Relaxed crystal structures

TlLuSe2 (R-3m), relaxed in r2SCAN+rVV10:
{"group": "R-3m", "cell": {"a": 4.051, "c": 23.132}, "sites": [["Tl", "3a", 0, 0, 0], ["Lu", "3b", 0, 0, 0.5], ["Se", "6c", 0, 0, 0.234]]}

TlPt2Se3 (R-3m), relaxed in r2SCAN+rVV10:
{"group": "R-3m", "cell": {"a": 7.379, "c": 18.154}, "sites": [["Tl", "6c", 0, 0, 0.2181], ["Pt", "3a", 0, 0, 0], ["Pt", "9e", 0.5, 0, 0], ["Se", "18h", 0.1695, 0.8305, 0.0705]]}

TlPt2S3 (R-3m), relaxed in r2SCAN+rVV10:
{"group": "R-3m", "cell": {"a": 7.066, "c": 18.163}, "sites": [["Tl", "6c", 0, 0, 0.2083], ["Pt", "3a", 0, 0, 0], ["Pt", "9e", 0.5, 0, 0], ["S", "18h", 0.1698, 0.8302, 0.0657]]}

TlAu3S2 (R-3m), relaxed in r2SCAN+rVV10:
{"group": "R-3m", "cell": {"a": 6.528, "c": 13.304}, "sites": [["Tl", "3a", 0, 0, 0], ["Au", "9e", 0.5, 0, 0], ["S", "6c", 0, 0, 0.2327]]}

Tl2Pt3S4 (R-3m), relaxed in r2SCAN+rVV10:
{"group": "R-3m", "cell": {"a": 6.26, "c": 19.363}, "sites": [["Tl", "6c", 0, 0, 0.0884], ["Pt", "9e", 0.5, 0, 0], ["S", "6c", 0, 0, 0.2558], ["S", "6c", 0, 0, 0.4113]]}

TlIrS2 (R-3m), relaxed in r2SCAN+rVV10:
{"group": "R-3m", "cell": {"a": 3.667, "c": 20.756}, "sites": [["Tl", "3a", 0, 0, 0], ["Ir", "3b", 0, 0, 0.5], ["S", "6c", 0, 0, 0.2212]]}

Tl2Cd2Pt3S6 (R-3m), relaxed in r2SCAN+rVV10:
{"group": "R-3m", "cell": {"a": 7.42, "c": 18.161}, "sites": [["Tl", "6c", 0, 0, 0.2147], ["Cd", "3a", 0, 0, 0], ["Cd", "3b", 0, 0, 0.5], ["Pt", "9e", 0.5, 0, 0], ["S", "18h", 0.1837, 0.8163, 0.0659]]}

Tl2Zn2Pt3S6 (R-3m), relaxed in r2SCAN+rVV10:
{"group": "R-3m", "cell": {"a": 7.147, "c": 17.496}, "sites": [["Tl", "6c", 0, 0, 0.2082], ["Zn", "3a", 0, 0, 0], ["Zn", "3b", 0, 0, 0.5], ["Pt", "9e", 0.5, 0, 0], ["S", "18h", 0.1788, 0.8212, 0.0711]]}

Tl2Mg2Pt3Se6 (R-3m), relaxed in r2SCAN+rVV10:
{"group": "R-3m", "cell": {"a": 7.531, "c": 18.378}, "sites": [["Tl", "6c", 0, 0, 0.2223], ["Mg", "3a", 0, 0, 0], ["Mg", "3b", 0, 0, 0.5], ["Pt", "9e", 0.5, 0, 0], ["Se", "18h", 0.1777, 0.8223, 0.0723]]}
